Relaxed structures from a DFT study of W on Ru's site at the basal ⟨a⟩ edge dislocation in Ru (P63/mmc)

They can include metastable forms and reference structures, such as a clean host or a free molecule. Learned potentials proposed many of the starting structures, and made any amorphous part.

The defect in the perfect supercell (Ru255W), relaxed in PBEsol with the first 18 atoms held:
256
Lattice="21.528 0 0 10.764 16.9908 0 0 0 9.3219" pbc="T T T"
Ru 9.419 6.372 0.775
Ru 12.11 6.372 0.775
Ru 20.183 10.619 0.775
Ru 22.874 10.619 0.775
Ru 10.764 0 1.555
Ru 10.764 4.248 1.555
Ru 21.528 12.743 1.555
Ru 10.764 2.124 3.106
Ru 21.528 14.867 3.106
Ru 9.419 6.372 5.436
Ru 12.11 6.372 5.436
Ru 20.183 10.619 5.436
Ru 22.874 10.619 5.436
Ru 10.764 0 6.216
Ru 10.764 4.248 6.216
Ru 21.528 12.743 6.216
Ru 10.764 2.124 7.767
Ru 21.528 14.867 7.767
Ru 1.355 2.133 0.769
Ru 4.04 2.126 0.773
Ru 6.731 2.124 0.773
Ru 9.418 2.124 0.775
Ru 12.109 2.124 0.775
Ru 14.797 2.124 0.773
Ru 17.488 2.125 0.774
Ru 20.174 2.132 0.77
Ru 4.039 6.373 0.774
Ru 6.728 6.372 0.774
Ru 14.8 6.371 0.775
Ru 17.49 6.373 0.774
Ru 20.183 6.372 0.775
Ru 22.874 6.371 0.774
Ru 6.726 10.617 0.774
Ru 9.419 10.618 0.774
Ru 12.11 10.618 0.774
Ru 14.803 10.616 0.774
Ru 17.492 10.618 0.775
Ru 25.564 10.619 0.774
Ru 9.411 14.857 0.77
Ru 12.119 14.857 0.769
Ru 14.805 14.864 0.774
Ru 17.496 14.866 0.773
Ru 20.182 14.867 0.775
Ru 22.873 14.867 0.775
Ru 25.561 14.866 0.774
Ru 28.253 14.864 0.774
W 0.001 -0.001 1.554
Ru 5.393 0 1.553
Ru 8.073 0 1.555
Ru 13.457 0 1.554
Ru 16.137 -0.001 1.553
Ru 18.824 -0.001 1.561
Ru 5.386 4.249 1.555
Ru 8.074 4.247 1.555
Ru 13.455 4.247 1.555
Ru 16.144 4.248 1.555
Ru 21.529 4.239 1.554
Ru 2.696 4.255 1.559
Ru 18.834 4.255 1.559
Ru 5.383 8.495 1.555
Ru 8.073 8.495 1.555
Ru 10.764 8.498 1.554
Ru 13.457 8.494 1.555
Ru 16.147 8.495 1.555
Ru 18.838 8.495 1.555
Ru 21.529 8.492 1.554
Ru 24.22 8.495 1.556
Ru 8.07 12.734 1.559
Ru 10.765 12.75 1.553
Ru 13.46 12.734 1.558
Ru 16.15 12.741 1.554
Ru 18.838 12.743 1.555
Ru 24.219 12.743 1.555
Ru 26.908 12.741 1.555
Ru 13.47 16.989 1.561
Ru 2.692 2.124 3.103
Ru 5.383 2.123 3.104
Ru 8.074 2.125 3.105
Ru 13.454 2.124 3.106
Ru 16.145 2.123 3.105
Ru 18.837 2.124 3.104
Ru 21.529 2.132 3.113
Ru 5.383 6.372 3.105
Ru 8.073 6.371 3.105
Ru 10.764 6.372 3.104
Ru 13.455 6.371 3.105
Ru 16.145 6.371 3.105
Ru 18.837 6.372 3.105
Ru 21.529 6.372 3.104
Ru 24.219 6.372 3.104
Ru 8.073 10.617 3.104
Ru 10.764 10.618 3.104
Ru 13.456 10.617 3.104
Ru 16.148 10.618 3.105
Ru 18.838 10.619 3.105
Ru 21.528 10.619 3.104
Ru 24.219 10.619 3.105
Ru 26.909 10.619 3.105
Ru 10.765 14.858 3.114
Ru 13.456 14.865 3.104
Ru 16.148 14.867 3.104
Ru 18.838 14.866 3.105
Ru 24.218 14.866 3.105
Ru 26.909 14.866 3.105
Ru 29.601 14.865 3.104
Ru 1.361 -0.001 3.89
Ru 4.037 -0.001 3.886
Ru 6.731 -0.001 3.886
Ru 9.42 0 3.885
Ru 12.109 -0.001 3.886
Ru 14.799 -0.001 3.886
Ru 17.493 -0.001 3.887
Ru 20.169 -0.001 3.889
Ru 4.038 4.248 3.885
Ru 6.729 4.247 3.885
Ru 9.42 4.248 3.886
Ru 12.109 4.247 3.886
Ru 14.801 4.247 3.886
Ru 17.491 4.247 3.885
Ru 20.178 4.255 3.885
Ru 22.881 4.255 3.885
Ru 6.728 8.494 3.885
Ru 9.419 8.494 3.885
Ru 12.111 8.494 3.885
Ru 14.802 8.494 3.885
Ru 17.492 8.495 3.885
Ru 20.183 8.496 3.885
Ru 22.875 8.496 3.885
Ru 25.565 8.495 3.885
Ru 9.413 12.734 3.884
Ru 12.116 12.734 3.885
Ru 14.803 12.742 3.885
Ru 17.493 12.743 3.885
Ru 20.184 12.743 3.886
Ru 22.874 12.743 3.886
Ru 25.564 12.743 3.885
Ru 28.255 12.742 3.885
Ru 1.348 2.126 5.435
Ru 4.04 2.124 5.434
Ru 6.73 2.124 5.435
Ru 9.419 2.124 5.436
Ru 12.109 2.124 5.436
Ru 14.798 2.123 5.436
Ru 17.488 2.124 5.434
Ru 20.18 2.126 5.435
Ru 4.038 6.372 5.435
Ru 6.728 6.371 5.435
Ru 14.8 6.371 5.435
Ru 17.491 6.372 5.436
Ru 20.182 6.374 5.436
Ru 22.875 6.374 5.436
Ru 6.727 10.618 5.435
Ru 9.418 10.616 5.436
Ru 12.111 10.615 5.436
Ru 14.802 10.617 5.435
Ru 17.493 10.619 5.435
Ru 25.564 10.619 5.435
Ru 9.417 14.863 5.435
Ru 12.113 14.864 5.435
Ru 14.805 14.865 5.434
Ru 17.494 14.866 5.436
Ru 20.183 14.867 5.436
Ru 22.873 14.866 5.436
Ru 25.562 14.866 5.436
Ru 28.252 14.865 5.434
Ru 0.001 -0.001 6.214
Ru 2.7 -0.001 6.217
Ru 5.388 -0.001 6.215
Ru 8.076 0 6.216
Ru 13.454 -0.001 6.216
Ru 16.142 -0.001 6.215
Ru 18.83 -0.001 6.217
Ru 2.694 4.249 6.215
Ru 5.383 4.247 6.216
Ru 8.075 4.248 6.216
Ru 13.454 4.247 6.216
Ru 16.146 4.247 6.216
Ru 18.836 4.249 6.215
Ru 21.529 4.25 6.214
Ru 5.383 8.495 6.216
Ru 8.073 8.494 6.216
Ru 10.765 8.493 6.215
Ru 13.456 8.494 6.216
Ru 16.147 8.495 6.216
Ru 18.838 8.496 6.216
Ru 21.529 8.497 6.216
Ru 24.22 8.495 6.216
Ru 8.072 12.74 6.215
Ru 10.765 12.739 6.214
Ru 13.459 12.74 6.215
Ru 16.148 12.742 6.216
Ru 18.839 12.742 6.216
Ru 24.219 12.742 6.216
Ru 26.91 12.742 6.216
Ru 2.693 2.127 7.766
Ru 5.382 2.124 7.766
Ru 8.074 2.124 7.765
Ru 13.454 2.124 7.765
Ru 16.146 2.124 7.766
Ru 18.835 2.127 7.766
Ru 21.529 2.124 7.765
Ru 5.383 6.372 7.766
Ru 8.073 6.371 7.766
Ru 10.764 6.371 7.766
Ru 13.455 6.371 7.766
Ru 16.146 6.371 7.766
Ru 18.836 6.374 7.765
Ru 21.529 6.373 7.766
Ru 24.221 6.374 7.765
Ru 8.072 10.616 7.764
Ru 10.764 10.616 7.766
Ru 13.457 10.616 7.764
Ru 16.147 10.618 7.766
Ru 18.838 10.619 7.766
Ru 21.529 10.619 7.766
Ru 24.219 10.62 7.766
Ru 26.91 10.618 7.766
Ru 10.765 14.865 7.765
Ru 13.458 14.862 7.766
Ru 16.146 14.865 7.766
Ru 18.838 14.866 7.765
Ru 24.218 14.867 7.766
Ru 26.91 14.866 7.767
Ru 29.6 14.862 7.767
Ru 1.348 -0.001 8.531
Ru 4.037 -0.001 8.543
Ru 6.731 -0.001 8.546
Ru 9.42 0 8.546
Ru 12.109 0 8.547
Ru 14.799 0 8.546
Ru 17.493 -0.001 8.544
Ru 20.182 -0.001 8.532
Ru 4.038 4.25 8.546
Ru 6.728 4.248 8.546
Ru 9.42 4.247 8.546
Ru 12.11 4.247 8.547
Ru 14.801 4.247 8.546
Ru 17.492 4.25 8.546
Ru 20.186 4.255 8.54
Ru 22.872 4.255 8.539
Ru 6.728 8.494 8.546
Ru 9.42 8.494 8.546
Ru 12.11 8.494 8.546
Ru 14.802 8.494 8.546
Ru 17.492 8.496 8.546
Ru 20.184 8.496 8.546
Ru 22.874 8.496 8.546
Ru 25.566 8.496 8.546
Ru 9.421 12.734 8.54
Ru 12.108 12.734 8.54
Ru 14.802 12.74 8.546
Ru 17.493 12.742 8.546
Ru 20.184 12.743 8.546
Ru 22.874 12.743 8.547
Ru 25.565 12.742 8.547
Ru 28.256 12.74 8.546
